Relaxed crystal structures

BaPt2O5 (Fmmm), relaxed in r2SCAN:
{"group": "Fmmm", "cell": {"a": 5.897, "b": 12.66, "c": 12.917}, "sites": [["Ba", "8i", 0, 0, 0.1523], ["Pt", "8c", 0, 0.25, 0.25], ["Pt", "8e", 0.25, 0.25, 0], ["O", "8h", 0, 0.1366, 0], ["O", "16k", 0.25, 0.1422, 0.25], ["O", "16m", 0, 0.1987, 0.4018]]}

BaPt2O5 (P-1), relaxed in r2SCAN:
{"group": "P-1", "cell": {"a": 5.36, "b": 8.3, "c": 7.084, "alpha": 56.63, "beta": 106.55, "gamma": 108.7}, "sites": [["Ba", "2i", 0.0597, 0.799, 0.4426], ["Pt", "2i", 0.2013, 0.3971, 0.0058], ["Pt", "2i", 0.5996, 0.1974, 0.0022], ["O", "2i", 0.4037, 0.9205, 0.1812], ["O", "2i", 0.9618, 0.1429, 0.1906], ["O", "2i", 0.7382, 0.7032, 0.1716], ["O", "2i", 0.5624, 0.3275, 0.1722], ["O", "2i", 0.1559, 0.5285, 0.1684]]}

BaPt2O5 (P-1), relaxed in r2SCAN:
{"group": "P-1", "cell": {"a": 13.731, "b": 6.311, "c": 6.937, "alpha": 62.84, "beta": 110.25, "gamma": 96.61}, "sites": [["Ba", "2i", 0.8583, 0.4958, 0.437], ["Ba", "2i", 0.2776, 0.1009, 0.4357], ["Pt", "1a", 0, 0, 0], ["Pt", "1c", 0, 0.5, 0], ["Pt", "2i", 0.2012, 0.7996, 0.0015], ["Pt", "2i", 0.4009, 0.1017, -0.0029], ["Pt", "2i", 0.4011, 0.6002, -0.0005], ["O", "2i", 0.75, 0.878, 0.1847], ["O", "2i", 0.7496, 0.3143, 0.1824], ["O", "2i", 0.9721, 0.6533, 0.1788], ["O", "2i", 0.957, 0.1582, 0.1615], ["O", "2i", 0.1539, 0.9168, 0.1849], ["O", "2i", 0.1539, 0.475, 0.1858], ["O", "2i", 0.3744, 0.2589, 0.1664], ["O", "2i", 0.3594, 0.7591, 0.1625], ["O", "2i", 0.5581, 0.058, 0.1673], ["O", "2i", 0.5598, 0.5534, 0.168]]}

CaPt2O5 (P-1), no spin, relaxed in r2SCAN:
{"group": "P-1", "cell": {"a": 13.483, "b": 6.222, "c": 6.31, "alpha": 60.3, "beta": 110.96, "gamma": 96.72}, "sites": [["Ca", "2i", 0.8579, 0.4961, 0.4369], ["Ca", "2i", 0.2662, 0.0981, 0.4365], ["Pt", "1a", 0, 0, 0], ["Pt", "1c", 0, 0.5, 0], ["Pt", "2i", 0.2005, 0.8, 0.0011], ["Pt", "2i", 0.4005, 0.1003, 0.0023], ["Pt", "2i", 0.3997, 0.5976, 0.0013], ["O", "2i", 0.7541, 0.8604, 0.2133], ["O", "2i", 0.7555, 0.3035, 0.2127], ["O", "2i", 0.9753, 0.6377, 0.211], ["O", "2i", 0.9601, 0.1463, 0.1862], ["O", "2i", 0.1572, 0.9049, 0.2152], ["O", "2i", 0.1571, 0.4588, 0.2156], ["O", "2i", 0.3702, 0.2446, 0.1938], ["O", "2i", 0.3602, 0.7457, 0.1878], ["O", "2i", 0.5628, 0.0446, 0.1942], ["O", "2i", 0.5615, 0.5442, 0.1887]]}

CaPt2O5 (P-1), no spin, relaxed in r2SCAN:
{"group": "P-1", "cell": {"a": 5.309, "b": 8.151, "c": 6.367, "alpha": 55.47, "beta": 107.45, "gamma": 108.75}, "sites": [["Ca", "2i", 0.0621, 0.8164, 0.4349], ["Pt", "2i", 0.2015, 0.3944, 0.0077], ["Pt", "2i", 0.5994, 0.1982, -0.002], ["O", "2i", 0.3981, 0.9192, 0.2039], ["O", "2i", 0.963, 0.1328, 0.2187], ["O", "2i", 0.747, 0.7045, 0.1958], ["O", "2i", 0.5717, 0.3214, 0.1963], ["O", "2i", 0.1528, 0.5189, 0.1958]]}

BaPt2O5 (P-3m1), relaxed in r2SCAN:
{"group": "P-3m1", "cell": {"a": 5.891, "c": 15.151}, "sites": [["Ba", "2d", "1/3", "2/3", 0.074], ["Ba", "2d", "1/3", "2/3", 0.7384], ["Pt", "1a", 0, 0, 0], ["Pt", "2c", 0, 0, 0.1796], ["Pt", "2c", 0, 0, 0.3597], ["Pt", "3f", 0.5, 0, 0.5], ["O", "2d", "1/3", "2/3", 0.4313], ["O", "6i", 0.1441, 0.8559, 0.2702], ["O", "6i", 0.1503, 0.8497, 0.912], ["O", "6i", 0.178, 0.822, 0.5765]]}

BaPt2O5 (C2/c), relaxed in r2SCAN:
{"group": "C2/c", "cell": {"a": 15.712, "b": 5.341, "c": 13.955, "beta": 121.87}, "sites": [["Ba", "8f", 0.1074, -0.0044, 0.2178], ["Pt", "8f", 0.2001, -0.003, 0.0004], ["Pt", "8f", 0.0975, 0.4967, -0.0038], ["O", "8f", 0.0434, 0.3746, 0.0893], ["O", "8f", 0.1533, 0.812, 0.0876], ["O", "8f", 0.9308, 0.8273, 0.0938], ["O", "8f", 0.2376, 0.3308, 0.0819], ["O", "8f", 0.8399, 0.3302, 0.0874]]}

BaPt2O5 (P-3m1), relaxed in r2SCAN:
{"group": "P-3m1", "cell": {"a": 5.87, "c": 30.356}, "sites": [["Pt", "1a", 0, 0, 0], ["Pt", "6i", 0.4997, 0.5003, 0.0707], ["Pt", "2c", 0, 0, 0.1412], ["Pt", "2c", 0, 0, 0.2313], ["Pt", "2c", 0, 0, 0.3211], ["Pt", "2c", 0, 0, 0.4105], ["Pt", "1b", 0, 0, 0.5], ["Ba", "2d", "1/3", "2/3", 0.1899], ["Ba", "2d", "2/3", "1/3", 0.2837], ["Ba", "2d", "1/3", "2/3", 0.3651], ["Ba", "2d", "2/3", "1/3", 0.4537], ["O", "6i", 0.8258, 0.1742, 0.0332], ["O", "2d", "1/3", "2/3", 0.0372], ["O", "6i", 0.1773, 0.8227, 0.109], ["O", "2d", "2/3", "1/3", 0.1052], ["O", "6i", 0.8554, 0.1446, 0.1859], ["O", "6i", 0.1496, 0.8504, 0.2772], ["O", "6i", 0.8494, 0.1506, 0.3658], ["O", "6i", 0.1491, 0.8509, 0.4551]]}

BaPt2O5 (C2/c), relaxed in r2SCAN:
{"group": "C2/c", "cell": {"a": 5.358, "b": 15.723, "c": 12.419, "beta": 109.34}, "sites": [["Ba", "8f", 0.1623, 0.8877, 0.4713], ["Pt", "4e", 0, 0.0905, 0.25], ["Pt", "4e", 0, 0.2913, 0.25], ["Pt", "4e", 0, 0.4896, 0.25], ["Pt", "4e", 0, 0.6909, 0.25], ["O", "8f", 0.4442, 0.8905, 0.3406], ["O", "8f", 0.8891, 0.0033, 0.343], ["O", "8f", 0.8897, 0.7791, 0.3386], ["O", "8f", 0.3954, 0.0904, 0.3352], ["O", "8f", 0.397, 0.6901, 0.3353]]}

BaPt2O5 (P-6m2), relaxed in r2SCAN:
{"group": "P-6m2", "cell": {"a": 5.886, "c": 30.386}, "sites": [["Ba", "1c", "1/3", "2/3", 0], ["Ba", "2i", "2/3", "1/3", 0.2353], ["Ba", "2h", "1/3", "2/3", 0.3289], ["Ba", "2i", "2/3", "1/3", 0.41], ["Ba", "1d", "1/3", "2/3", 0.5], ["Pt", "2g", 0, 0, 0.0452], ["Pt", "6n", 0.5001, 0.4999, 0.1165], ["Pt", "2g", 0, 0, 0.1866], ["Pt", "2g", 0, 0, 0.2764], ["Pt", "2g", 0, 0, 0.3661], ["Pt", "2g", 0, 0, 0.4554], ["O", "3j", 0.8583, 0.1417, 0], ["O", "6n", 0.1768, 0.8232, 0.0785], ["O", "2i", "2/3", "1/3", 0.0821], ["O", "6n", 0.8221, 0.1779, 0.1547], ["O", "2h", "1/3", "2/3", 0.1508], ["O", "6n", 0.1443, 0.8557, 0.2312], ["O", "6n", 0.8506, 0.1494, 0.3223], ["O", "6n", 0.1502, 0.8498, 0.4108], ["O", "3k", 0.8511, 0.1489, 0.5]]}

BaPt2O5 (C2/m), relaxed in r2SCAN:
{"group": "C2/m", "cell": {"a": 12.3, "b": 6.171, "c": 7.05, "beta": 123.25}, "sites": [["Ba", "4i", 0.401, 0, 0.6396], ["Pt", "2a", 0, 0, 0], ["Pt", "2c", 0, 0, 0.5], ["Pt", "4e", 0.25, 0.25, 0], ["O", "4i", 0.0878, 0, 0.3319], ["O", "4i", 0.1841, 0, 0.0925], ["O", "4i", 0.3388, 0, 0.9535], ["O", "8j", 0.1067, 0.2507, 0.6806]]}
